Relaxed point defects in Zr2V2C3 (C2/m)

Each is one defect in a periodic cell, named by the atoms that it adds and removes. Nearby atoms may have rearranged, and its site needn't be the most stable one. Unless it was free, the lattice is the bulk crystal's, which may come from another functional.

One interstitial H atom (C18HV12Zr12), relaxed in r2SCAN with the lattice free:
43
Lattice="7.1821 4.7534 -5.0708 3.422 0 -10.0706 -7.1821 4.7534 5.0708" pbc="T T T"
V 7.818 4.732 -11.781
C 6.598 3.145 -11.403
C 6.596 6.315 -11.4
Zr 4.944 1.561 -10.896
Zr 4.942 4.726 -10.869
Zr 4.942 7.904 -10.869
C 3.441 3.146 -10.061
C 3.441 9.484 -10.061
C 3.446 6.315 -10.045
C 5.756 4.738 -8.741
V 4.527 3.116 -8.356
V 4.532 6.315 -8.362
H 3.477 1.561 -7.918
V 0.635 3.144 -6.71
V 6.108 4.722 -6.747
V 0.644 6.315 -6.711
C 4.9 3.144 -6.359
C 4.883 6.315 -6.377
C -0.584 4.731 -6.333
Zr 3.228 1.561 -5.853
Zr 3.229 4.731 -5.844
Zr 3.229 7.899 -5.844
C 1.727 3.144 -5.021
C 1.728 6.315 -5.018
C 1.727 9.485 -5.021
Zr 0.229 1.561 -4.188
Zr 0.225 4.726 -4.19
Zr 0.225 7.903 -4.19
C -1.426 3.137 -3.67
C 4.035 4.731 -3.704
C -1.407 6.315 -3.675
V 2.814 3.142 -3.329
V -2.655 4.76 -3.285
V 2.805 6.315 -3.325
V -1.074 3.154 -1.676
V -1.037 6.315 -1.666
C -2.282 4.732 -1.288
Zr -1.491 1.561 0.848
Zr -1.482 4.731 0.846
Zr -1.482 7.898 0.846
C -3.147 3.145 1.367
C -3.136 6.315 1.373
V -4.368 4.734 1.741

One interstitial B atom (BC30V20Zr20), relaxed in r2SCAN with the lattice free:
71
Lattice="3.7625 7.9514 5.0261 -3.7625 7.9514 -5.0261 -3.3767 0 10.0876" pbc="T T T"
V -2.687 7.954 -3.315
C -2.298 4.749 -1.329
C -2.298 7.988 -1.329
C -2.3 11.138 -1.328
Zr -3.944 6.369 -0.811
Zr -3.961 9.552 -0.804
C -0.005 0.009 0.004
C 0.003 3.188 0.002
C 0.003 9.549 0.003
C -0.005 12.728 0.004
C -0.028 6.369 0.091
Zr -1.502 4.775 0.809
Zr -1.502 7.962 0.809
Zr -1.491 11.137 0.814
C -3.155 6.369 1.33
C -3.152 9.55 1.338
V 1.084 3.186 1.701
V 1.098 6.369 1.705
V -4.376 7.965 1.712
V 1.084 9.551 1.701
V 1.076 12.735 1.711
V -2.774 3.186 3.335
V -2.788 6.369 3.332
V -2.774 9.551 3.335
V -2.766 12.735 3.325
C -4.008 4.781 3.701
C 1.465 6.369 3.706
C -4.008 7.956 3.701
C 1.462 9.55 3.698
C -3.994 11.139 3.713
Zr -0.188 4.775 4.227
Zr -5.648 6.369 4.248
Zr -0.188 7.962 4.227
Zr -5.65 9.55 4.242
Zr -0.199 11.137 4.222
C -1.662 6.369 4.945
C -1.685 0.009 5.032
C -1.693 3.188 5.034
C -1.693 9.549 5.034
C -1.685 12.728 5.032
Zr -3.182 4.781 5.846
Zr 2.254 6.369 5.847
Zr -3.182 7.957 5.846
Zr 2.271 9.552 5.84
Zr -3.179 11.139 5.856
C 0.608 4.749 6.366
C -4.899 6.369 6.362
C 0.608 7.988 6.366
C -4.835 9.55 6.384
C 0.61 11.138 6.364
V -0.612 3.171 6.749
V -0.629 6.369 6.739
V -0.612 9.566 6.749
V -0.613 12.724 6.738
B -2.533 6.369 7.562
V -4.454 3.171 8.375
V -4.437 6.369 8.385
V 0.997 7.954 8.351
V -4.454 9.566 8.375
V -4.454 12.724 8.386
C -0.231 9.55 8.74
C -0.168 6.369 8.762
Zr -1.885 4.781 9.277
Zr -1.885 7.957 9.277
Zr -1.888 11.139 9.268
Zr 0.582 6.369 10.876
Zr 0.584 9.55 10.882
C -1.059 4.781 11.423
C -1.059 7.956 11.423
C -1.073 11.139 11.41
V -0.691 7.965 13.412

One interstitial N atom (C30NV20Zr20), relaxed in r2SCAN with the lattice free:
71
Lattice="3.7669 7.9337 5.0152 -3.7669 7.9337 -5.0152 -3.3663 0 10.0553" pbc="T T T"
V -2.689 7.924 -3.314
C -2.284 4.74 -1.334
C -2.284 7.953 -1.334
C -2.298 11.109 -1.334
Zr -3.931 6.346 -0.821
Zr -3.956 9.521 -0.811
C -5.44 7.936 -0.005
C -0.009 12.691 0.002
C -0.027 6.346 0.098
Zr -1.504 4.759 0.799
Zr -1.504 7.934 0.799
Zr -1.493 11.106 0.807
C -3.153 6.346 1.322
C -3.151 9.518 1.331
V 1.091 3.175 1.685
V 1.099 6.346 1.688
V -4.379 7.936 1.707
V 1.091 9.517 1.685
V 1.078 12.702 1.702
V -2.773 3.175 3.327
V -2.781 6.346 3.324
V -2.773 9.517 3.327
V -2.76 12.702 3.311
C -3.999 4.764 3.703
C 1.471 6.346 3.69
C -3.999 7.928 3.703
C 1.469 9.518 3.682
C -3.993 11.111 3.7
Zr -0.179 4.759 4.213
Zr -5.663 6.346 4.205
Zr -0.179 7.934 4.213
Zr -5.639 9.522 4.223
Zr -0.189 11.106 4.205
C -1.655 6.346 4.914
C -1.692 3.18 5.021
C 3.758 7.936 5.017
C -1.692 9.513 5.021
C -1.673 12.691 5.01
Zr 2.249 6.346 5.833
Zr 2.273 9.521 5.823
Zr -3.176 11.105 5.829
Zr -3.162 4.798 5.878
Zr -3.162 7.895 5.878
C 0.602 4.74 6.346
C -4.929 6.346 6.311
C 0.602 7.953 6.346
C 0.616 11.109 6.346
C -4.823 9.516 6.352
V -0.61 3.155 6.73
V -0.61 9.538 6.73
V -0.612 12.691 6.723
V -0.681 6.346 6.752
N -2.524 6.346 7.534
V -4.438 3.155 8.338
V -4.368 6.346 8.315
V 1.007 7.924 8.326
V -4.438 9.538 8.338
V -4.437 12.691 8.345
C -0.226 9.516 8.715
C -0.119 6.346 8.757
Zr -1.886 4.798 9.19
Zr -1.886 7.895 9.19
Zr -1.872 11.105 9.238
C -3.357 3.18 10.046
C -3.357 9.513 10.046
Zr 0.59 9.522 10.845
Zr 0.615 6.346 10.862
C -1.049 4.764 11.364
C -1.049 7.928 11.364
C -1.056 11.111 11.367
V -0.67 7.936 13.36

One interstitial O atom (C30OV20Zr20), relaxed in r2SCAN with the lattice free:
71
Lattice="3.7645 7.932 5.0082 -3.7644 7.932 -5.0082 -3.3825 0 10.0547" pbc="T T T"
V -2.686 7.929 -3.301
C -2.3 4.755 -1.313
C -2.3 7.943 -1.313
C -2.302 11.108 -1.32
Zr -3.954 6.349 -0.794
Zr -3.96 9.522 -0.793
C -0.008 0.007 0.011
C -0.008 12.691 0.011
C -0.029 6.349 0.088
Zr -1.51 4.761 0.822
Zr -1.51 7.937 0.822
Zr -1.502 11.108 0.82
C -3.164 6.349 1.343
C -3.161 9.522 1.347
V 1.092 3.18 1.695
V 1.092 6.349 1.699
V -4.39 7.937 1.727
V 1.092 9.519 1.695
V 1.078 12.701 1.707
V -2.79 3.18 3.341
V -2.79 6.349 3.337
V -2.79 9.519 3.341
V -2.777 12.701 3.328
C -4.009 4.763 3.726
C 1.465 6.349 3.692
C -4.009 7.935 3.726
C 1.463 9.522 3.688
C -4.009 11.113 3.717
Zr -0.188 4.761 4.213
Zr -5.674 6.349 4.223
Zr -0.188 7.937 4.213
Zr -5.654 9.523 4.239
Zr -0.196 11.108 4.216
C -1.669 6.349 4.947
C -1.69 0.007 5.024
C -1.704 3.183 5.03
C -1.704 9.515 5.03
C -1.69 12.691 5.024
Zr 2.256 6.349 5.83
Zr 2.262 9.522 5.828
Zr -3.192 11.107 5.843
Zr -3.174 4.792 5.886
Zr -3.174 7.906 5.886
C 0.601 4.755 6.348
C -4.926 6.349 6.332
C 0.601 7.943 6.348
C -4.836 9.517 6.365
C 0.603 11.108 6.355
V -0.624 3.166 6.736
V -0.639 6.349 6.737
V -0.624 9.532 6.736
V -0.625 12.693 6.735
O -2.54 6.349 7.545
V 0.988 7.929 8.337
V -4.457 3.166 8.354
V -4.442 6.349 8.353
V -4.457 9.532 8.354
V -4.455 12.693 8.355
C -0.244 9.517 8.725
C -0.155 6.349 8.758
Zr -1.907 4.792 9.204
Zr -1.907 7.906 9.204
Zr -1.889 11.107 9.247
C -3.377 3.183 10.06
C -3.377 9.515 10.06
Zr 0.594 6.349 10.867
Zr 0.573 9.523 10.851
C -1.072 4.763 11.364
C -1.072 7.935 11.364
C -1.072 11.113 11.373
V -0.691 7.937 13.363

One interstitial Cu atom (C30CuV20Zr20), relaxed in r2SCAN with the lattice free:
71
Lattice="3.7648 7.9689 5.0383 -3.7648 7.9689 -5.0383 -3.407 0 10.1328" pbc="T T T"
V -2.694 7.964 -3.341
V -1.238 9.56 -1.647
C -2.311 4.786 -1.334
C -2.358 7.938 -1.324
C -2.358 11.183 -1.324
Zr -3.986 6.368 -0.803
Zr -4.005 9.56 -0.789
C -0.009 6.372 -0.003
C -0.038 9.56 0.032
C -0.009 12.748 -0.003
Zr -1.495 4.784 0.808
Zr -1.513 7.961 0.821
Zr -1.513 11.16 0.821
C -3.169 6.366 1.338
C -3.176 9.56 1.343
V 1.071 3.188 1.697
V 1.077 6.359 1.711
V -4.391 7.961 1.716
V 1.074 9.56 1.711
V 1.077 12.762 1.711
V -2.787 3.188 3.346
V -2.793 6.359 3.332
V -2.79 9.56 3.332
V -2.793 12.762 3.332
C -4.018 4.777 3.72
C 1.453 6.366 3.705
C -4.029 7.963 3.696
C 1.46 9.56 3.7
C -4.029 11.158 3.696
Zr -0.222 4.784 4.235
Zr -0.203 7.961 4.222
Zr -0.203 11.16 4.222
Zr -5.685 6.372 4.257
Zr -5.674 9.56 4.265
C -1.708 6.372 5.046
C -1.678 9.56 5.01
C -1.708 12.748 5.046
C -1.717 3.189 5.058
Zr 2.27 6.368 5.846
Zr -3.233 7.923 5.787
Zr 2.289 9.56 5.831
Zr -3.233 11.197 5.787
Zr -3.203 4.78 5.88
C 0.595 4.786 6.376
C -4.869 6.375 6.417
C 0.642 7.938 6.367
C -4.899 9.56 6.42
C 0.642 11.183 6.367
V -0.478 9.56 6.69
V -0.627 3.191 6.754
V -0.616 6.367 6.754
V -0.616 12.754 6.754
Cu -2.562 9.56 7.588
V -4.496 3.191 8.421
V -4.507 6.367 8.422
V 0.978 7.964 8.384
V -4.507 12.754 8.422
C -0.254 6.375 8.759
C -0.224 9.56 8.756
Zr -1.92 4.78 9.296
Zr -1.89 7.923 9.388
Zr -1.89 11.197 9.388
C -3.406 3.189 10.118
C 2.048 7.962 10.096
Zr 0.562 6.372 10.918
Zr 0.551 9.56 10.911
C -1.105 4.777 11.455
C -1.094 7.963 11.48
C -1.094 11.158 11.48
V -0.732 7.961 13.46
C 0.358 7.962 15.156

One interstitial F atom (C30FV20Zr20), relaxed in r2SCAN with the lattice free:
71
Lattice="3.7646 7.9597 5.0385 -3.7645 7.9597 -5.0385 -3.3818 0 10.1172" pbc="T T T"
V -2.629 7.926 -3.361
C -2.297 4.777 -1.354
C -2.273 7.957 -1.338
C -2.273 11.14 -1.338
Zr -3.944 6.365 -0.802
Zr -3.953 9.549 -0.677
Zr -1.485 4.778 0.786
Zr -1.48 7.954 0.81
Zr -1.48 11.143 0.81
C -3.138 6.365 1.341
C -3.117 9.549 1.383
V 1.135 3.212 1.678
V 1.097 6.368 1.686
V -4.363 7.947 1.736
V 1.103 9.549 1.675
V 1.097 12.729 1.686
F -0.168 1.589 2.239
V -2.768 6.366 3.338
V -2.762 9.549 3.348
V -2.768 12.731 3.338
V -2.805 3.202 3.353
C 1.442 9.549 3.639
C -3.996 4.772 3.716
C 1.468 6.36 3.685
C -3.986 7.953 3.722
C -3.986 11.144 3.722
Zr -0.179 4.772 4.236
Zr -0.196 7.948 4.22
Zr -5.639 9.549 4.238
Zr -0.196 11.149 4.22
Zr -5.645 6.364 4.252
C -1.686 3.18 5.036
C -1.679 6.36 5.041
C -1.677 9.549 5.049
C -1.679 12.737 5.041
Zr 2.2 9.549 5.731
Zr 2.28 6.36 5.825
Zr -3.171 4.773 5.866
Zr -3.17 7.953 5.858
Zr -3.17 11.145 5.858
C 0.627 4.772 6.38
C -4.809 6.346 6.383
C 0.626 7.951 6.379
C -4.807 9.549 6.389
C 0.626 11.147 6.379
V -0.601 6.36 6.748
V -0.601 12.737 6.748
V -0.598 3.191 6.774
V -0.601 9.549 6.755
V -4.464 3.193 8.375
V -4.452 6.366 8.387
V 0.959 7.935 8.391
V -4.425 9.549 8.4
V -4.452 12.731 8.387
C -0.232 6.365 8.754
C -0.237 9.549 8.758
Zr -1.88 4.773 9.29
Zr -1.886 7.954 9.286
Zr -1.886 11.143 9.286
C -3.366 3.186 10.08
C -3.369 6.363 10.105
C 2.079 7.957 10.075
C -3.374 9.549 10.102
C -3.369 12.734 10.105
C -3.366 15.911 10.08
Zr 0.593 6.364 10.904
Zr 0.588 9.549 10.899
C -1.045 4.791 11.421
C -1.067 7.953 11.419
C -1.067 11.144 11.419
V -0.7 7.944 13.413

One interstitial Co atom (C30CoV20Zr20, net moment 1.7 μB), relaxed in r2SCAN with the lattice free:
71
Lattice="3.7579 7.9667 5.0392 -3.7579 7.9667 -5.0391 -3.4071 0 10.1392" pbc="T T T"
V -2.679 7.964 -3.335
C -2.337 4.746 -1.322
C -2.337 8 -1.322
C -2.302 11.148 -1.329
Zr -3.985 6.373 -0.789
Zr -3.975 9.563 -0.796
C -0.004 3.184 0.001
C -0.004 9.562 0.001
C -0.03 6.373 0.054
Zr -1.506 4.773 0.825
Zr -1.506 7.973 0.825
Zr -1.486 11.149 0.811
C -3.165 6.373 1.346
C -3.159 9.564 1.344
V 1.086 3.175 1.715
V 1.083 6.373 1.715
V -4.384 7.968 1.721
V 1.086 9.571 1.715
V 1.079 12.748 1.704
V -2.789 3.174 3.339
V -2.786 6.373 3.339
V -2.789 9.571 3.339
V -2.782 12.748 3.35
C -4.022 4.776 3.703
C 1.463 6.373 3.708
C -4.022 7.97 3.703
C 1.456 9.564 3.71
C -4.011 11.155 3.727
Zr -0.197 4.773 4.229
Zr -0.197 7.973 4.229
Zr -0.217 11.149 4.243
Zr -5.661 6.373 4.272
Zr -5.672 9.559 4.269
C -1.672 6.373 5.001
C -1.699 3.184 5.052
C -7.159 7.967 5.092
C -1.699 9.562 5.052
C -1.709 12.745 5.062
Zr -3.217 4.741 5.809
Zr 2.283 6.373 5.843
Zr -3.217 8.004 5.809
Zr 2.272 9.563 5.85
Zr -3.195 11.153 5.885
C 0.635 4.746 6.376
C -4.866 6.373 6.436
C 0.635 8 6.376
C -4.857 9.557 6.427
C 0.599 11.148 6.383
V -0.509 6.373 6.7
V -0.613 3.179 6.762
V -0.613 9.566 6.762
V -0.626 12.744 6.76
Co -2.554 6.373 7.597
V -4.497 3.179 8.431
V 0.976 7.964 8.389
V -4.497 9.567 8.431
V -4.483 12.744 8.433
V -4.6 6.373 8.493
C -0.245 6.373 8.756
C -0.253 9.557 8.766
Zr -1.914 11.153 9.309
Zr -1.893 4.741 9.385
Zr -1.893 8.004 9.385
C 2.049 7.967 10.101
C -3.401 12.745 10.131
Zr 0.551 6.373 10.921
Zr 0.563 9.559 10.924
C -1.088 4.776 11.49
C -1.088 7.97 11.49
C -1.099 11.155 11.466
V -0.725 7.968 13.472

One interstitial Cl atom (C30ClV20Zr20), relaxed in r2SCAN with the lattice free:
71
Lattice="3.774 7.9644 5.0423 -3.774 7.9644 -5.0422 -3.4072 0 10.1349" pbc="T T T"
V -2.698 7.963 -3.341
C -2.31 4.786 -1.338
C -2.352 7.939 -1.322
C -2.352 11.171 -1.322
Zr -3.988 6.366 -0.8
Zr -4.005 9.555 -0.791
C -0.002 6.374 0.001
C -0.002 12.735 0.002
C -0.055 9.555 0.111
Zr -1.503 4.779 0.801
Zr -1.531 7.954 0.826
Zr -1.531 11.156 0.826
C -3.18 6.359 1.34
C -3.191 9.555 1.339
V 1.076 3.183 1.701
V 1.098 6.356 1.71
V -4.41 7.956 1.716
V 1.096 9.555 1.715
V 1.098 12.754 1.71
V -2.793 3.183 3.343
V -2.814 6.356 3.334
V -2.812 9.555 3.329
V -2.814 12.754 3.334
C -4.032 4.772 3.726
C 1.464 6.359 3.704
C -4.048 7.955 3.706
C 1.475 9.555 3.705
C -4.048 11.155 3.706
Zr -0.214 4.779 4.243
Zr -0.185 7.954 4.218
Zr -0.185 11.156 4.218
Zr -5.692 6.365 4.264
Zr -5.708 9.555 4.255
C -1.661 9.555 4.933
C -1.714 6.374 5.042
C -1.714 12.735 5.042
C -1.713 3.193 5.051
Zr 2.271 6.366 5.844
Zr -3.235 7.935 5.786
Zr 2.289 9.555 5.835
Zr -3.235 11.174 5.786
Zr -3.205 4.78 5.872
C 0.594 4.786 6.382
C -4.865 6.374 6.41
C 0.636 7.939 6.366
C -4.991 9.555 6.378
C 0.636 11.171 6.366
V -0.509 9.555 6.692
V -0.636 3.189 6.759
V -0.62 6.362 6.754
V -0.62 12.748 6.754
Cl -2.562 9.555 7.589
V -4.487 3.189 8.42
V -4.504 6.362 8.425
V 0.981 7.963 8.385
V -4.504 12.748 8.425
V -4.615 9.555 8.486
C -0.258 6.374 8.768
C -0.132 9.555 8.801
Zr -1.918 4.78 9.307
Zr -1.889 7.935 9.393
Zr -1.889 11.174 9.393
C -3.41 3.193 10.128
C 2.061 7.953 10.093
C -3.41 15.917 10.128
Zr 0.569 6.365 10.914
Zr 0.584 9.555 10.924
C -1.091 4.772 11.453
C -1.076 7.955 11.473
C -1.076 11.155 11.473
V -0.713 7.956 13.462

One interstitial S atom (C30SV20Zr20), relaxed in r2SCAN with the lattice free:
71
Lattice="3.7753 7.9623 5.0439 -3.7753 7.9623 -5.0438 -3.4016 0 10.1329" pbc="T T T"
V -2.7 7.982 -3.331
C -2.339 4.767 -1.319
C -2.339 8.012 -1.319
C -2.307 11.16 -1.331
Zr -3.989 6.39 -0.791
Zr -3.983 9.579 -0.795
C -0.001 0.029 0.001
C -0.001 12.751 0.001
C -0.053 6.39 0.14
Zr -1.524 4.789 0.828
Zr -1.524 7.99 0.828
Zr -1.495 11.163 0.81
C -3.183 6.39 1.343
C -3.171 9.582 1.346
V 1.099 3.192 1.716
V 1.105 6.39 1.719
V -4.401 7.99 1.721
V 1.099 9.587 1.716
V 1.075 12.76 1.713
V -2.801 3.192 3.343
V -2.807 6.39 3.34
V -2.801 9.587 3.343
V -2.777 12.76 3.346
C -4.041 4.796 3.709
C 1.481 6.39 3.716
C -4.041 7.984 3.709
C 1.468 9.582 3.713
C -4.021 11.171 3.731
Zr -0.178 4.789 4.231
Zr -0.178 7.99 4.231
Zr -0.207 11.163 4.249
Zr -5.697 6.39 4.264
Zr -5.683 9.579 4.267
C -1.65 6.39 4.919
C -1.702 0.029 5.058
C -1.707 3.211 5.054
C -1.707 9.568 5.054
C -1.702 12.751 5.058
Zr -3.225 4.779 5.807
Zr 2.286 6.39 5.85
Zr -3.225 8 5.807
Zr 2.28 9.579 5.854
Zr -3.197 11.163 5.88
C 0.636 4.767 6.377
C -4.998 6.39 6.381
C 0.636 8.012 6.377
C -4.859 9.57 6.417
C 0.604 11.159 6.39
V -0.521 6.39 6.715
V -0.608 3.188 6.764
V -0.608 9.591 6.764
V -0.625 12.752 6.765
S -2.552 6.39 7.596
V -4.496 3.188 8.427
V 0.998 7.982 8.39
V -4.496 9.591 8.427
V -4.479 12.752 8.427
V -4.583 6.39 8.477
C -0.107 6.39 8.811
C -0.245 9.57 8.775
Zr -1.907 11.163 9.311
Zr -1.879 4.779 9.384
Zr -1.879 8 9.384
C -3.397 3.211 10.137
C -3.397 9.568 10.137
Zr 0.593 6.39 10.927
Zr 0.578 9.579 10.924
C -1.063 4.796 11.482
C -1.063 7.984 11.482
C -1.083 11.171 11.461
V -0.703 7.99 13.471
